Relaxed crystal structures

Nd4N2Cl3 (P-3m1), relaxed in vdW-DF3-opt2:
{"group": "P-3m1", "cell": {"a": 3.704, "c": 16.195}, "sites": [["Nd", "2c", 0, 0, 0.2962], ["Nd", "2d", "1/3", "2/3", 0.1302], ["N", "2d", "1/3", "2/3", 0.7883], ["Cl", "1a", 0, 0, 0], ["Cl", "2d", "1/3", "2/3", 0.4104]]}

Sr4N2Cl5 (Immm), relaxed in vdW-DF3-opt2:
{"group": "Immm", "cell": {"a": 4.106, "b": 7.576, "c": 17.122}, "sites": [["Sr", "4g", 0, 0.2854, 0], ["Sr", "4i", 0, 0, 0.3168], ["N", "4i", 0, 0, 0.4608], ["Cl", "2b", 0, 0.5, 0.5], ["Cl", "8l", 0, 0.2306, 0.1683]]}

Rb2N2Cl (C2/m), relaxed in vdW-DF3-opt2:
{"group": "C2/m", "cell": {"a": 7.716, "b": 4.434, "c": 8.399, "beta": 112.9}, "sites": [["Rb", "4i", 0.2287, 0, 0.7466], ["N", "4i", 0.4522, 0, 0.5397], ["Cl", "2a", 0, 0, 0]]}

Sc4NCl5 (C2/m), relaxed in vdW-DF3-opt2:
{"group": "C2/m", "cell": {"a": 15.66, "b": 3.418, "c": 7.156, "beta": 103.47}, "sites": [["Sc", "4i", 0.1406, 0, 0.0745], ["Sc", "4i", 0.4998, 0, 0.2032], ["N", "2a", 0, 0, 0], ["Cl", "2c", 0, 0, 0.5], ["Cl", "4i", 0.3301, 0, 0.1716], ["Cl", "4i", 0.3347, 0, 0.658]]}

La5N4Cl (C2/m), relaxed in vdW-DF3-opt2:
{"group": "C2/m", "cell": {"a": 12.613, "b": 3.748, "c": 9.527, "beta": 120.14}, "sites": [["La", "2a", 0, 0, 0], ["La", "4i", 0.2101, 0, 0.8225], ["La", "4i", 0.3887, 0, 0.6269], ["N", "4i", 0.1974, 0, 0.2966], ["N", "4i", 0.3993, 0, 0.0995], ["Cl", "2c", 0, 0, 0.5]]}

K2N2Cl (C2/m), relaxed in vdW-DF3-opt2:
{"group": "C2/m", "cell": {"a": 7.462, "b": 4.177, "c": 7.978, "beta": 112.41}, "sites": [["K", "4i", 0.2296, 0, 0.7474], ["N", "4i", 0.4527, 0, 0.5445], ["Cl", "2a", 0, 0, 0]]}

Cs2N2Cl (C2/m), relaxed in vdW-DF3-opt2:
{"group": "C2/m", "cell": {"a": 8.043, "b": 4.743, "c": 8.903, "beta": 113.28}, "sites": [["Cs", "4i", 0.2296, 0, 0.7469], ["N", "4i", 0.453, 0, 0.5357], ["Cl", "2a", 0, 0, 0]]}

La4NCl5 (C2/m), relaxed in vdW-DF3-opt2:
{"group": "C2/m", "cell": {"a": 17.571, "b": 3.845, "c": 8.032, "beta": 106.22}, "sites": [["La", "4i", 0.1485, 0, 0.0911], ["La", "4i", 0.4997, 0, 0.2147], ["N", "2a", 0, 0, 0], ["Cl", "2c", 0, 0, 0.5], ["Cl", "4i", 0.3286, 0, 0.1684], ["Cl", "4i", 0.3317, 0, 0.6349]]}

Y4NCl5 (C2/m), relaxed in vdW-DF3-opt2:
{"group": "C2/m", "cell": {"a": 16.48, "b": 3.617, "c": 7.576, "beta": 104.17}, "sites": [["Y", "4i", 0.1459, 0, 0.0803], ["Y", "4i", 0.4993, 0, 0.2098], ["N", "2a", 0, 0, 0], ["Cl", "2c", 0, 0, 0.5], ["Cl", "4i", 0.3281, 0, 0.1749], ["Cl", "4i", 0.3334, 0, 0.6473]]}

Nd3N2Cl (P63/mmc), relaxed in vdW-DF3-opt2:
{"group": "P6_3/mmc", "cell": {"a": 3.663, "c": 19.787}, "sites": [["Nd", "2a", 0, 0, 0], ["Nd", "4f", "1/3", "2/3", 0.1389], ["N", "4f", "1/3", "2/3", 0.5789], ["Cl", "2b", 0, 0, 0.25]]}

Pr2NCl (P63/mmc), relaxed in vdW-DF3-opt2:
{"group": "P6_3/mmc", "cell": {"a": 3.678, "c": 14.121}, "sites": [["Pr", "4f", "1/3", "2/3", 0.5958], ["N", "2a", 0, 0, 0], ["Cl", "2c", "1/3", "2/3", 0.25]]}

Sc2NCl2 (P-3m1), relaxed in vdW-DF3-opt2:
{"group": "P-3m1", "cell": {"a": 3.334, "c": 8.768}, "sites": [["Sc", "2d", "1/3", "2/3", 0.1348], ["N", "1a", 0, 0, 0], ["Cl", "2d", "1/3", "2/3", 0.6738]]}

Ti2NCl2 (P-3m1), relaxed in vdW-DF3-opt2:
{"group": "P-3m1", "cell": {"a": 3.206, "c": 8.43}, "sites": [["Ti", "2d", "1/3", "2/3", 0.1204], ["N", "1a", 0, 0, 0], ["Cl", "2d", "1/3", "2/3", 0.6813]]}

Ba4N2Cl5 (Immm), relaxed in vdW-DF3-opt2:
{"group": "Immm", "cell": {"a": 4.406, "b": 7.982, "c": 17.911}, "sites": [["Ba", "4g", 0, 0.2831, 0], ["Ba", "4i", 0, 0, 0.3156], ["N", "4i", 0, 0, 0.4635], ["Cl", "2b", 0, 0.5, 0.5], ["Cl", "8l", 0, 0.2322, 0.1697]]}

TiN (Fm-3m), relaxed in vdW-DF3-opt2:
{"group": "Fm-3m", "cell": {"a": 4.223}, "sites": [["Ti", "4a", 0, 0, 0], ["N", "4b", 0.5, 0.5, 0.5]]}
